Relaxed crystal structures

ZnMoN2 (R3m), relaxed in r2SCAN:
{"group": "R3m", "cell": {"a": 2.925, "c": 16.913}, "sites": [["Zn", "3a", 0, 0, 0.8126], ["Mo", "3a", 0, 0, 0.3289], ["N", "3a", 0, 0, 0.074], ["N", "3a", 0, 0, 0.924]]}

ZnMoN2 (P-6m2), relaxed in r2SCAN:
{"group": "P-6m2", "cell": {"a": 2.893, "c": 5.446}, "sites": [["Zn", "1f", "2/3", "1/3", 0.5], ["Mo", "1c", "1/3", "2/3", 0], ["N", "2g", 0, 0, 0.2367]]}

MgMoN2 (P-6m2), relaxed in r2SCAN:
{"group": "P-6m2", "cell": {"a": 2.903, "c": 5.379}, "sites": [["Mg", "1f", "2/3", "1/3", 0.5], ["Mo", "1c", "1/3", "2/3", 0], ["N", "2g", 0, 0, 0.2394]]}
